Relaxed structures: Pnma Ni2Si(101) on P63/mmc Zr(0001)

4 cells of Ni2Si(101) on 14 of Zr(0001), with [10-1] along [5-4-10]; the film is strained by +0.3% and +0.2% in the plane and −0.1% along its normal. The learned potential PET-MAD placed the film on the substrate, for up to three pairs of terminations. DFT then relaxed up to 6 Å on each side of the interface, with the rest of the substrate held and the rest of the film rigid, and the same atoms of each slab alone.

The interface (96 Ni, 48 Si and 70 Zr atoms), relaxed in r2SCAN+rVV10:
214
Lattice="-1.6182 8.4082 0 -14.5634 -2.8027 0 0 0 38.4" pbc="T T F"
Zr -12.957 -1.869 7.553
Zr -9.72 -1.869 7.553
Zr -14.575 0.934 7.553
Zr -11.339 0.934 7.553
Zr -8.102 0.934 7.553
Zr -4.866 0.934 7.553
Zr -1.63 0.934 7.553
Zr -12.957 3.737 7.553
Zr -9.72 3.737 7.553
Zr -6.484 3.737 7.553
Zr -3.248 3.737 7.553
Zr -8.102 6.539 7.553
Zr -4.866 6.539 7.553
Zr -1.63 6.539 7.553
Zr -14.563 -0.936 9.98
Zr -11.326 -0.936 9.98
Zr -8.09 -0.936 9.98
Zr -12.944 1.866 9.98
Zr -9.708 1.866 9.98
Zr -6.472 1.866 9.98
Zr -3.236 1.866 9.98
Zr -14.563 4.669 9.98
Zr -11.326 4.669 9.98
Zr -8.09 4.669 9.98
Zr -4.854 4.669 9.98
Zr -1.617 4.669 9.98
Zr -6.472 7.472 9.98
Zr -3.236 7.472 9.98
Zr -12.945 -1.869 12.588
Zr -9.709 -1.868 12.588
Zr -14.563 0.934 12.588
Zr -11.327 0.934 12.588
Zr -8.091 0.934 12.588
Zr -4.854 0.934 12.588
Zr -1.618 0.934 12.588
Zr -12.945 3.737 12.588
Zr -9.709 3.737 12.588
Zr -6.473 3.737 12.588
Zr -3.236 3.737 12.588
Zr -8.091 6.54 12.588
Zr -4.854 6.54 12.588
Zr -1.618 6.54 12.588
Zr -12.887 1.863 15.048
Zr -1.574 4.608 15.034
Zr -3.192 1.774 15.124
Zr -9.695 1.943 15.101
Zr -8.102 4.786 15.099
Zr -4.821 4.792 15.078
Zr -14.504 -1.032 15.176
Zr -6.433 1.966 15.178
Zr -14.539 4.634 15.161
Zr -11.35 4.751 15.249
Zr -3.242 7.518 15.181
Zr -11.322 -0.999 15.336
Zr -8.146 -0.984 15.325
Zr -4.961 -0.927 15.3
Zr -14.453 0.866 17.505
Zr -3.333 3.657 17.469
Zr -6.417 4.12 17.535
Zr -11.255 0.989 17.634
Zr -8.181 0.976 17.639
Zr -9.595 3.931 17.61
Zr -1.676 6.283 17.579
Zr -4.888 1.093 17.669
Zr -12.945 3.619 17.666
Zr -1.636 1.068 17.85
Zr -4.792 6.725 17.781
Zr -13.136 -2.14 17.851
Zr -11.502 6.472 18.237
Zr -8.058 6.896 18.388
Ni -14.77 2.874 19.641
Si -1.611 3.776 19.604
Si -12.847 1.621 19.712
Si -5.215 3.02 19.697
Si -9.047 2.325 19.784
Ni -11.153 3.227 19.768
Ni -3.748 4.799 19.768
Ni -2.369 7.061 19.84
Ni -14.178 -0.332 19.945
Ni -7.444 3.876 19.852
Ni -13.272 4.963 19.902
Ni -9.641 5.384 19.853
Ni -6.014 6.02 19.875
Ni -6.807 1.314 19.99
Ni -3.181 2.002 20.023
Si -11.994 -1.153 20.131
Ni -10.478 0.611 20.085
Si -8.399 -0.552 20.184
Si -4.653 -0.021 20.199
Si -1.067 0.751 20.482
Si -4.158 6.543 21.146
Si -15.05 4.409 21.238
Si -11.418 5.003 21.209
Si -7.809 5.696 21.21
Ni -12.925 3.028 21.541
Ni -5.595 4.346 21.55
Ni -1.943 5.151 21.482
Ni -9.274 3.68 21.601
Ni -10.198 -1.181 21.742
Ni -6.556 -0.482 21.694
Ni -13.741 -1.801 21.839
Ni -2.962 0.303 21.815
Ni -12.408 0.446 21.777
Ni -8.71 1.103 21.834
Ni -5.077 1.788 21.795
Ni -1.46 2.595 21.807
Si -14.468 1.408 21.992
Si -10.833 2.072 22.03
Si -7.161 2.751 22.037
Si -3.531 3.492 22.012
Ni -9.715 6.002 22.418
Ni -6.074 6.706 22.377
Ni -2.434 7.472 22.39
Ni -13.318 5.31 22.477
Ni -3.92 5.429 23.192
Ni -14.847 3.3 23.263
Ni -11.199 3.98 23.28
Ni -7.546 4.683 23.259
Si -12.087 -1.117 23.488
Si -8.446 -0.457 23.492
Si -4.803 0.253 23.495
Si -1.165 1.003 23.481
Ni -14.169 -0.15 23.689
Ni -10.511 0.509 23.687
Ni -6.868 1.189 23.689
Ni -3.241 1.936 23.699
Ni -12.7 2.017 23.805
Ni -9.053 2.713 23.833
Ni -5.413 3.421 23.824
Ni -1.8 4.153 23.806
Ni -11.647 6.374 24.148
Ni -8.004 7.068 24.132
Ni -4.362 7.78 24.147
Ni -15.305 5.676 24.157
Si -9.492 4.977 24.439
Si -5.849 5.693 24.421
Si -2.232 6.404 24.419
Si -13.139 4.26 24.462
Si -14.493 1.526 25.193
Si -10.852 2.227 25.193
Si -7.211 2.928 25.193
Si -3.57 3.628 25.193
Ni -12.344 0.178 25.47
Ni -8.704 0.878 25.47
Ni -5.063 1.579 25.47
Ni -1.422 2.28 25.47
Ni -14.934 3.805 25.812
Ni -11.294 4.506 25.812
Ni -7.653 5.207 25.812
Ni -4.012 5.907 25.812
Ni -13.472 6.027 25.89
Ni -9.831 6.728 25.89
Ni -6.19 7.429 25.89
Ni -2.549 8.129 25.89
Si -13.93 -1.392 26.054
Si -10.289 -0.691 26.054
Si -6.648 0.009 26.054
Si -3.008 0.71 26.054
Ni -12.795 2.51 26.413
Ni -9.154 3.21 26.413
Ni -5.513 3.911 26.413
Ni -1.872 4.612 26.413
Ni -14.302 0.538 27.244
Ni -10.661 1.239 27.244
Ni -7.02 1.94 27.244
Ni -3.379 2.64 27.244
Si -13.171 4.478 27.588
Si -9.531 5.178 27.588
Si -5.89 5.879 27.588
Si -2.249 6.58 27.588
Ni -12.166 -0.751 27.73
Ni -8.525 -0.051 27.73
Ni -4.884 0.65 27.73
Ni -1.243 1.351 27.73
Ni -15.251 5.47 27.748
Ni -11.61 6.171 27.748
Ni -7.969 6.871 27.748
Ni -4.329 7.572 27.748
Ni -14.747 2.848 28.071
Ni -11.106 3.549 28.071
Ni -7.465 4.25 28.071
Ni -3.824 4.95 28.071
Si -12.597 1.493 28.548
Si -8.957 2.194 28.548
Si -5.316 2.895 28.548
Si -1.675 3.595 28.548
Si -13.998 -1.029 29.099
Si -10.357 -0.328 29.099
Si -6.716 0.372 29.099
Si -3.075 1.073 29.099
Ni -13.445 5.892 29.501
Ni -9.804 6.593 29.501
Ni -6.163 7.294 29.501
Ni -2.523 7.994 29.501
Ni -12.96 3.378 29.76
Ni -9.319 4.078 29.76
Ni -5.679 4.779 29.76
Ni -2.038 5.48 29.76
Ni -14.424 1.176 29.864
Ni -10.783 1.877 29.864
Ni -7.142 2.577 29.864
Ni -3.501 3.278 29.864
Si -15.017 4.256 29.97
Si -11.376 4.957 29.97
Si -7.736 5.657 29.97
Si -4.095 6.358 29.97
Ni -12.281 -0.144 30.263
Ni -8.64 0.556 30.263
Ni -4.999 1.257 30.263
Ni -1.358 1.958 30.263
Ni -13.788 -2.141 30.931
Ni -10.147 -1.441 30.931
Ni -6.506 -0.74 30.931
Ni -2.865 -0.039 30.931

The strained slab of Pnma Ni2Si(101) alone (96 Ni and 48 Si atoms), relaxed in r2SCAN+rVV10:
144
Lattice="-1.6182 8.4082 0 -14.5634 -2.8027 0 0 0 25.6" pbc="T T F"
Si -12.623 1.602 7.114
Si -8.982 2.314 7.107
Si -5.341 2.999 7.115
Si -1.705 3.714 7.106
Ni -14.683 2.492 7.329
Ni -11.04 3.194 7.329
Ni -7.398 3.894 7.328
Ni -3.763 4.593 7.328
Ni -13.325 5.244 7.549
Ni -9.676 5.896 7.521
Ni -6.038 6.626 7.536
Ni -2.392 7.302 7.524
Si -12.124 -0.993 7.616
Ni -14.224 0.056 7.609
Si -4.838 0.39 7.624
Ni -10.562 0.76 7.609
Ni -6.939 1.453 7.61
Ni -3.284 2.157 7.61
Si -8.475 -0.341 7.67
Si -1.191 1.065 7.668
Si -15.028 4.305 8.686
Si -11.394 5.005 8.685
Si -7.748 5.708 8.683
Si -4.11 6.408 8.684
Ni -12.913 3.11 8.953
Ni -9.27 3.806 8.96
Ni -5.631 4.509 8.957
Ni -1.991 5.208 8.959
Ni -13.816 -1.868 9.091
Ni -10.23 -1.177 9.092
Ni -6.544 -0.465 9.1
Ni -2.936 0.229 9.098
Ni -12.413 0.512 9.341
Ni -8.771 1.21 9.342
Ni -5.13 1.908 9.34
Ni -1.491 2.612 9.342
Si -14.485 1.473 9.521
Si -10.846 2.173 9.521
Si -7.202 2.873 9.521
Si -3.565 3.573 9.521
Ni -13.341 5.33 10.009
Ni -9.704 6.045 9.982
Ni -6.06 6.735 10
Ni -2.42 7.446 9.984
Ni -14.849 3.352 10.76
Ni -11.207 4.053 10.76
Ni -7.567 4.754 10.758
Ni -3.926 5.454 10.758
Si -12.105 -1.089 10.93
Si -8.465 -0.388 10.932
Si -4.823 0.312 10.934
Si -1.182 1.013 10.931
Ni -14.177 -0.139 11.141
Ni -10.533 0.562 11.141
Ni -6.895 1.262 11.143
Ni -3.251 1.963 11.142
Ni -12.716 2.086 11.276
Ni -9.076 2.79 11.277
Ni -5.434 3.486 11.276
Ni -1.794 4.192 11.277
Ni -15.311 5.744 11.608
Ni -11.665 6.446 11.607
Ni -8.028 7.144 11.607
Ni -4.383 7.846 11.607
Si -13.145 4.306 11.968
Si -9.507 5.022 11.953
Si -5.864 5.711 11.963
Si -2.226 6.422 11.954
Si -14.508 1.59 12.659
Si -10.867 2.291 12.659
Si -7.227 2.992 12.659
Si -3.586 3.692 12.659
Ni -12.36 0.242 12.936
Ni -8.719 0.943 12.936
Ni -5.078 1.643 12.936
Ni -1.437 2.344 12.936
Ni -14.95 3.869 13.279
Ni -11.309 4.57 13.279
Ni -7.668 5.271 13.279
Ni -4.028 5.971 13.279
Ni -13.487 6.091 13.357
Ni -9.847 6.792 13.357
Ni -6.206 7.493 13.357
Ni -2.565 8.194 13.357
Si -13.946 -1.328 13.52
Si -10.305 -0.627 13.52
Si -6.664 0.074 13.52
Si -3.023 0.774 13.52
Ni -12.81 2.574 13.879
Ni -9.169 3.275 13.879
Ni -5.529 3.975 13.879
Ni -1.888 4.676 13.879
Ni -14.317 0.602 14.711
Ni -10.676 1.303 14.711
Ni -7.036 2.004 14.711
Ni -3.395 2.704 14.711
Si -13.187 4.542 15.054
Si -9.546 5.242 15.054
Si -5.905 5.943 15.054
Si -2.264 6.644 15.054
Ni -12.181 -0.687 15.196
Ni -8.541 0.014 15.196
Ni -4.9 0.714 15.196
Ni -1.259 1.415 15.196
Ni -15.267 5.534 15.215
Ni -11.626 6.235 15.215
Ni -7.985 6.935 15.215
Ni -4.344 7.636 15.215
Ni -14.763 2.912 15.537
Ni -11.122 3.613 15.537
Ni -7.481 4.314 15.537
Ni -3.84 5.014 15.537
Si -12.613 1.557 16.014
Si -8.972 2.258 16.014
Si -5.331 2.959 16.014
Si -1.69 3.659 16.014
Si -14.013 -0.965 16.566
Si -10.373 -0.264 16.566
Si -6.732 0.437 16.566
Si -3.091 1.137 16.566
Ni -13.461 5.956 16.967
Ni -9.82 6.657 16.967
Ni -6.179 7.358 16.967
Ni -2.538 8.059 16.967
Ni -12.976 3.442 17.226
Ni -9.335 4.143 17.226
Ni -5.694 4.843 17.226
Ni -2.053 5.544 17.226
Ni -14.439 1.24 17.33
Ni -10.798 1.941 17.33
Ni -7.157 2.641 17.33
Ni -3.517 3.342 17.33
Si -15.033 4.32 17.436
Si -11.392 5.021 17.436
Si -7.751 5.721 17.436
Si -4.11 6.422 17.436
Ni -12.296 -0.08 17.729
Ni -8.655 0.62 17.729
Ni -5.014 1.321 17.729
Ni -1.374 2.022 17.729
Ni -13.803 -2.077 18.398
Ni -10.162 -1.376 18.398
Ni -6.521 -0.676 18.398
Ni -2.881 0.025 18.398
